Relaxed structures: P-3m1 CaI2(0001) on Pnnm RuSb2(110)

8 cells of CaI2(0001) on 5 of RuSb2(110), with [11-20] along [1-10]; the film is strained by +3.3% and +0.2% in the plane and −1.9% along its normal. The learned potential PET-MAD placed the film on the substrate, for up to three pairs of terminations. DFT then relaxed up to 6 Å on each side of the interface, with the rest of the substrate held and the rest of the film rigid, and the same atoms of each slab alone.

The interface (24 Ca, 48 I, 50 Ru and 100 Sb atoms), relaxed in r2SCAN+rVV10:
222
Lattice="0 8.9645 0 -16.0062 0 0 0 0 56" pbc="T T F"
Sb -12.804 3.891 7.23
Sb -9.603 3.891 7.23
Sb -6.402 3.891 7.23
Sb -3.2 3.891 7.23
Sb 0.001 3.891 7.23
Sb -14.403 8.887 8.174
Sb -11.202 8.887 8.174
Sb -8.001 8.887 8.174
Sb -4.799 8.887 8.174
Sb -1.598 8.887 8.174
Ru -14.406 2.451 8.859
Ru -11.205 2.451 8.859
Ru -8.003 2.451 8.859
Ru -4.802 2.451 8.859
Ru -1.601 2.451 8.859
Ru -12.805 6.933 8.947
Ru -9.603 6.933 8.947
Ru -6.402 6.933 8.947
Ru -3.201 6.933 8.947
Ru 0 6.933 8.947
Sb -14.402 4.994 9.756
Sb -11.201 4.994 9.756
Sb -8 4.994 9.756
Sb -4.798 4.994 9.756
Sb -1.597 4.994 9.756
Sb -16.004 1.89 10.921
Sb -12.803 1.89 10.921
Sb -9.602 1.89 10.921
Sb -6.401 1.89 10.921
Sb -3.199 1.89 10.921
Sb -12.805 8.002 11.318
Sb -9.603 8.002 11.318
Sb -6.402 8.002 11.318
Sb -3.201 8.002 11.318
Sb 0 8.002 11.318
Sb -14.405 4.89 12.587
Sb -11.204 4.89 12.587
Sb -8.003 4.89 12.587
Sb -4.802 4.89 12.587
Sb -1.601 4.89 12.587
Ru -12.805 2.922 13.372
Ru -9.604 2.922 13.372
Ru -6.402 2.922 13.372
Ru -3.201 2.922 13.372
Ru 0 2.922 13.372
Ru -14.405 7.405 13.372
Ru -11.204 7.405 13.372
Ru -8.003 7.405 13.372
Ru -4.802 7.405 13.372
Ru -1.601 7.405 13.372
Sb -14.405 0.955 14.157
Sb -11.204 0.955 14.157
Sb -8.003 0.955 14.157
Sb -4.802 0.955 14.157
Sb -1.601 0.955 14.157
Sb -12.805 6.853 15.418
Sb -9.604 6.853 15.418
Sb -6.402 6.853 15.418
Sb -3.201 6.853 15.418
Sb 0 6.853 15.418
Sb -12.805 3.994 15.778
Sb -9.604 3.994 15.778
Sb -6.402 3.994 15.778
Sb -3.201 3.994 15.778
Sb 0 3.994 15.778
Sb -14.405 0.928 17.039
Sb -11.204 0.928 17.039
Sb -8.003 0.928 17.039
Sb -4.802 0.928 17.039
Sb -1.601 0.928 17.039
Ru -14.405 3.442 17.824
Ru -11.204 3.442 17.824
Ru -8.003 3.442 17.824
Ru -4.802 3.442 17.824
Ru -1.601 3.442 17.824
Ru -12.805 7.925 17.824
Ru -9.604 7.925 17.824
Ru -6.402 7.925 17.824
Ru -3.201 7.925 17.824
Ru 0 7.925 17.824
Sb -14.405 5.957 18.609
Sb -11.204 5.957 18.609
Sb -8.003 5.957 18.609
Sb -4.802 5.957 18.609
Sb -1.601 5.957 18.609
Sb -12.805 2.891 19.87
Sb -9.604 2.891 19.87
Sb -6.402 2.891 19.87
Sb -3.201 2.891 19.87
Sb 0 2.891 19.87
Sb -12.805 0.032 20.23
Sb -9.604 0.032 20.23
Sb -6.402 0.032 20.23
Sb -3.201 0.032 20.23
Sb 0 0.032 20.23
Sb -14.405 5.93 21.491
Sb -11.204 5.93 21.491
Sb -8.003 5.93 21.491
Sb -4.802 5.93 21.491
Sb -1.601 5.93 21.491
Ru -12.805 3.962 22.276
Ru -9.604 3.962 22.276
Ru -6.402 3.962 22.276
Ru -3.201 3.962 22.276
Ru 0 3.962 22.276
Ru -14.405 8.445 22.276
Ru -11.204 8.445 22.276
Ru -8.003 8.445 22.276
Ru -4.802 8.445 22.276
Ru -1.601 8.445 22.276
Sb -14.405 1.994 23.061
Sb -11.204 1.994 23.061
Sb -8.003 1.994 23.061
Sb -4.802 1.994 23.061
Sb -1.601 1.994 23.061
Sb 0.001 7.824 24.287
Sb -12.805 7.874 24.336
Sb -9.605 7.854 24.34
Sb -6.401 7.854 24.339
Sb -3.204 7.873 24.336
Sb -16.005 4.976 24.693
Sb -12.81 5.016 24.713
Sb -9.612 4.979 24.742
Sb -6.396 4.98 24.742
Sb -3.205 5.019 24.702
Sb -14.47 1.915 25.932
Sb -11.233 1.884 25.88
Sb -8.005 1.875 25.877
Sb -4.771 1.88 25.876
Sb -1.536 1.907 25.928
Ru -16.001 8.861 26.595
Ru -14.411 4.47 26.738
Ru -1.61 4.465 26.704
Ru -12.815 8.949 26.704
Ru -9.613 8.935 26.717
Ru -6.393 8.935 26.714
Ru -3.196 8.942 26.708
Ru -11.234 4.412 26.782
Ru -8.003 4.401 26.804
Ru -4.773 4.408 26.78
Sb -14.407 6.995 27.525
Sb -11.208 6.963 27.518
Sb -8.001 6.965 27.517
Sb -4.797 6.959 27.519
Sb -1.582 6.986 27.507
Sb -12.981 2.941 28.341
Sb -9.663 2.921 28.337
Sb -6.34 2.909 28.322
Sb -3.015 2.939 28.333
Sb -0.05 4.791 28.85
I -3.852 0.359 31.632
I -11.862 4.864 31.629
I -3.815 4.895 31.628
I -7.817 7.1 31.614
I -11.871 0.387 31.681
I -15.79 2.505 31.768
I -7.854 2.621 31.755
I -15.797 7.206 31.807
Ca -10.473 7.11 33.348
Ca -6.469 0.358 33.398
Ca -10.516 2.62 33.413
Ca -2.494 2.605 33.366
Ca -14.49 4.867 33.41
Ca -6.469 4.882 33.391
Ca -2.478 7.128 33.413
Ca -14.444 0.371 33.582
I -9.131 0.363 35.12
I -5.123 2.626 35.115
I -1.147 4.847 35.119
I -9.131 4.881 35.11
I -5.128 7.097 35.145
I -1.183 0.401 35.197
I -13.106 2.675 35.201
I -13.063 7.047 35.181
I -11.778 0.378 38.616
I -3.775 0.378 38.616
I -15.779 2.619 38.616
I -7.776 2.619 38.616
I -11.778 4.86 38.616
I -3.775 4.86 38.616
I -15.779 7.101 38.616
I -7.776 7.101 38.616
Ca -14.431 0.377 40.36
Ca -6.428 0.377 40.36
Ca -10.429 2.619 40.36
Ca -2.426 2.619 40.36
Ca -14.431 4.86 40.36
Ca -6.428 4.86 40.36
Ca -10.429 7.101 40.36
Ca -2.426 7.101 40.36
I -9.082 0.378 42.101
I -1.079 0.378 42.101
I -13.084 2.619 42.101
I -5.081 2.619 42.101
I -9.082 4.86 42.101
I -1.079 4.86 42.101
I -13.084 7.101 42.101
I -5.081 7.101 42.101
I -11.616 0.381 45.447
I -3.613 0.381 45.447
I -15.618 2.622 45.447
I -7.614 2.622 45.447
I -11.616 4.863 45.447
I -3.613 4.863 45.447
I -15.618 7.104 45.447
I -7.614 7.104 45.447
Ca -14.26 0.382 47.187
Ca -6.257 0.382 47.187
Ca -10.259 2.623 47.187
Ca -2.256 2.623 47.187
Ca -14.26 4.864 47.187
Ca -6.257 4.864 47.187
Ca -10.259 7.105 47.187
Ca -2.256 7.105 47.187
I -8.907 0.382 48.919
I -0.904 0.382 48.919
I -12.909 2.623 48.919
I -4.906 2.623 48.919
I -8.907 4.864 48.919
I -0.904 4.864 48.919
I -12.909 7.105 48.919
I -4.906 7.105 48.919

The strained slab of P-3m1 CaI2(0001) alone (24 Ca and 48 I atoms), relaxed in r2SCAN+rVV10:
72
Lattice="0 8.9645 0 -16.0062 0 0 0 0 30.24" pbc="T T F"
I -11.861 0.386 6.567
I -3.853 0.383 6.565
I -15.852 2.623 6.569
I -7.852 2.625 6.553
I -11.852 4.863 6.561
I -3.848 4.865 6.559
I -15.855 7.106 6.573
I -7.856 7.104 6.561
Ca -14.505 0.382 8.311
Ca -6.505 0.384 8.294
Ca -10.498 2.623 8.296
Ca -2.499 2.623 8.298
Ca -14.5 4.864 8.303
Ca -6.5 4.862 8.292
Ca -10.505 7.107 8.297
Ca -2.502 7.106 8.3
I -9.151 0.38 10.037
I -1.152 0.383 10.04
I -13.145 2.623 10.039
I -5.149 2.622 10.034
I -9.146 4.869 10.031
I -1.146 4.865 10.033
I -13.15 7.107 10.042
I -5.154 7.108 10.031
I -11.72 0.385 13.384
I -3.717 0.385 13.384
I -15.722 2.626 13.384
I -7.719 2.626 13.384
I -11.72 4.867 13.384
I -3.717 4.867 13.384
I -15.722 7.108 13.384
I -7.719 7.108 13.384
Ca -14.373 0.384 15.127
Ca -6.37 0.384 15.127
Ca -10.372 2.625 15.127
Ca -2.369 2.625 15.127
Ca -14.373 4.867 15.127
Ca -6.37 4.867 15.127
Ca -10.372 7.108 15.127
Ca -2.369 7.108 15.127
I -9.025 0.385 16.869
I -1.022 0.385 16.869
I -13.027 2.626 16.869
I -5.024 2.626 16.869
I -9.025 4.867 16.869
I -1.022 4.867 16.869
I -13.027 7.108 16.869
I -5.024 7.108 16.869
I -11.559 0.388 20.215
I -3.555 0.388 20.215
I -15.56 2.629 20.215
I -7.557 2.629 20.215
I -11.559 4.87 20.215
I -3.555 4.87 20.215
I -15.56 7.111 20.215
I -7.557 7.111 20.215
Ca -14.203 0.389 21.954
Ca -6.2 0.389 21.954
Ca -10.201 2.63 21.954
Ca -2.198 2.63 21.954
Ca -14.203 4.871 21.954
Ca -6.2 4.871 21.954
Ca -10.201 7.112 21.954
Ca -2.198 7.112 21.954
I -8.85 0.389 23.687
I -0.847 0.389 23.687
I -12.852 2.63 23.687
I -4.848 2.63 23.687
I -8.85 4.871 23.687
I -0.847 4.871 23.687
I -12.852 7.112 23.687
I -4.848 7.112 23.687
